Relaxed structures: Ia-3 Y2O3(110) on I-42d CuAlS2(110)

2 cells of Y2O3(110) on 4 of CuAlS2(110), with [001] along [001]; the film is strained by −0.3% and −1.3% in the plane and +0.8% along its normal. The learned potential PET-MAD placed the film on the substrate, for up to three pairs of terminations. DFT then relaxed up to 6 Å on each side of the interface, with the rest of the substrate held and the rest of the film rigid, and the same atoms of each slab alone.

The strained slab of Ia-3 Y2O3(110) alone (120 O and 80 Y atoms), relaxed in r2SCAN+rVV10:
200
Lattice="-8.5 6.0726 0 -8.6767 -12.1451 0 0 0 30.72" pbc="T T F"
O -14.225 -3.416 6.694
O -5.636 -0.379 6.694
O -12.308 -0.462 6.756
O -3.72 2.574 6.755
Y -10.275 -9.078 6.88
O -15.899 -6.768 6.924
O -7.31 -3.731 6.924
Y -10.187 0.031 6.88
O -8.409 -7.904 6.971
O -8.321 1.205 6.971
Y -7.942 -5.756 7.104
Y -12.192 -2.745 7.061
Y -3.603 0.291 7.061
Y -7.854 3.353 7.104
O -10.096 -11.117 7.319
Y -14.15 -5.51 7.252
O -11.94 -4.948 7.263
Y -5.561 -2.474 7.252
O -10.008 -2.008 7.319
O -3.352 -1.912 7.263
Y -6.786 -8.627 8.428
Y -6.698 0.481 8.428
O -10.852 -8.182 8.72
O -6.654 -6.329 8.702
O -9.219 -5.114 8.671
O -10.764 0.927 8.72
O -6.565 2.78 8.701
O -9.13 3.994 8.671
Y -8.723 -12.043 8.751
Y -13.023 -9.003 8.812
Y -4.435 -5.966 8.813
Y -8.635 -2.934 8.751
O -13.384 -6.816 8.96
O -15.365 -4.73 8.955
O -4.795 -3.78 8.96
O -13.052 -2.208 8.988
O -6.777 -1.694 8.955
O -4.463 0.828 8.987
Y -11.273 -5.958 9.072
Y -2.684 -2.921 9.073
O -9.986 -11.073 10.385
O -9.898 -1.964 10.385
O -7.856 -8.305 10.463
Y -8.03 -5.993 10.502
O -7.767 0.804 10.463
Y -7.941 3.116 10.501
O -12.309 -4.728 10.646
O -3.72 -1.692 10.646
Y -10.059 -8.83 10.736
Y -14.317 -5.776 10.725
Y -5.729 -2.74 10.725
Y -9.971 0.279 10.736
O -7.723 -3.797 10.781
O -7.635 5.312 10.781
O -12.275 -9.345 10.948
O -12.187 -0.236 10.949
O -10.111 -6.571 11.04
Y -12.011 -2.545 10.957
Y -3.423 0.491 10.957
O -10.022 2.538 11.04
Y -8.884 -11.665 12.351
O -13.242 -6.831 12.441
O -7.018 -6.306 12.449
O -4.654 -3.795 12.441
Y -8.796 -2.557 12.351
O -6.93 2.803 12.449
O -15.229 -4.741 12.51
O -6.641 -1.705 12.51
Y -7.13 -8.623 12.602
Y -11.369 -5.592 12.598
Y -2.781 -2.556 12.598
Y -7.042 0.486 12.602
O -13.426 -2.219 12.688
O -4.837 0.818 12.688
O -9.291 -9.477 12.75
Y -4.818 -5.981 12.848
O -10.81 -3.418 12.756
O -9.203 -0.368 12.75
O -2.221 -0.382 12.756
Y -4.73 3.128 12.848
O -10.034 -6.458 14.168
Y -14.454 -5.976 14.238
Y -5.865 -2.94 14.238
O -9.946 2.651 14.168
O -8.116 -3.531 14.25
O -8.027 5.578 14.25
O -11.893 -9.625 14.411
O -11.805 -0.517 14.411
Y -7.894 -5.788 14.487
Y -12.142 -2.751 14.485
Y -3.553 0.285 14.485
Y -7.806 3.321 14.487
O -12.483 -4.986 14.561
O -3.894 -1.95 14.561
Y -9.922 -8.636 14.734
O -7.671 -8.045 14.723
Y -9.834 0.473 14.734
O -7.583 1.064 14.723
O -5.753 -5.12 14.804
O -5.664 3.989 14.804
Y -10.97 -5.596 16.124
Y -2.381 -2.56 16.124
O -15.081 -5.136 16.221
O -13.474 -2.086 16.214
O -6.493 -2.1 16.221
O -4.885 0.95 16.214
O -10.857 -3.287 16.283
O -2.269 -0.25 16.283
Y -8.743 -12.063 16.372
Y -13.005 -9.021 16.373
Y -4.416 -5.984 16.373
Y -8.655 -2.955 16.372
O -9.144 -9.872 16.461
O -11.134 -7.781 16.531
O -8.768 -5.272 16.523
O -9.056 -0.763 16.461
O -11.045 1.328 16.531
O -8.68 3.837 16.523
Y -6.988 -9.02 16.621
Y -6.9 0.089 16.621
O -14.255 -8.033 17.94
O -5.667 -4.997 17.94
O -12.103 -5.265 18.026
Y -12.268 -2.948 18.012
O -3.515 -2.229 18.026
Y -3.68 0.088 18.012
O -8.058 -7.778 18.18
O -7.969 1.331 18.18
Y -10.063 -8.824 18.259
Y -14.309 -5.789 18.258
Y -5.721 -2.753 18.258
O -11.977 -0.763 18.337
Y -9.975 0.285 18.259
O -3.389 2.273 18.337
O -16.516 -6.31 18.493
Y -7.765 -5.592 18.504
O -7.928 -3.274 18.493
Y -7.676 3.517 18.504
O -14.366 -3.544 18.577
O -5.778 -0.508 18.577
Y -13.149 -8.622 19.898
Y -4.561 -5.586 19.898
O -8.978 -9.879 19.97
O -10.975 -7.773 20.049
O -11.248 -3.267 19.986
O -8.89 -0.77 19.97
O -2.66 -0.23 19.986
O -10.887 1.336 20.049
Y -7.107 -8.618 20.142
Y -11.384 -5.591 20.126
Y -2.796 -2.554 20.126
Y -7.018 0.491 20.142
O -9.181 -5.254 20.226
O -9.092 3.855 20.226
O -13.564 -6.426 20.321
O -6.569 -6.45 20.3
O -4.976 -3.39 20.321
O -6.481 2.659 20.3
Y -9.065 -2.961 20.357
Y -0.476 0.075 20.357
O -14.245 -3.399 21.734
O -12.324 -0.509 21.749
O -5.656 -0.363 21.734
O -3.735 2.528 21.749
Y -10.166 -9.004 21.773
Y -10.077 0.105 21.773
O -16.156 -6.599 21.981
O -7.567 -3.562 21.981
O -8.207 -8.043 22.094
Y -7.907 -5.826 22.124
Y -12.11 -2.761 22.065
Y -3.522 0.275 22.065
O -8.118 1.066 22.094
Y -7.819 3.283 22.124
O -11.889 -5.038 22.254
O -3.3 -2.002 22.254
Y -14.175 -5.614 22.384
Y -5.586 -2.578 22.384
O -9.969 -2.076 22.372
O -1.381 0.961 22.372
Y -6.581 -8.614 23.602
O -6.486 -6.383 23.631
Y -6.492 0.495 23.602
O -6.398 2.726 23.631
O -10.817 -8.155 23.7
O -10.729 0.954 23.7
Y -8.721 -12.058 23.764
Y -12.971 -9.051 23.788
Y -4.383 -6.015 23.788
O -9.297 -5.021 23.817
Y -8.633 -2.95 23.764
O -9.209 4.088 23.817
O -13.267 -6.824 23.952
Y -11.201 -6.117 23.992
O -15.583 -4.638 24.009
O -4.679 -3.788 23.952
Y -2.612 -3.08 23.992
O -12.923 -2.188 24.024
O -6.995 -1.602 24.009
O -4.334 0.848 24.024
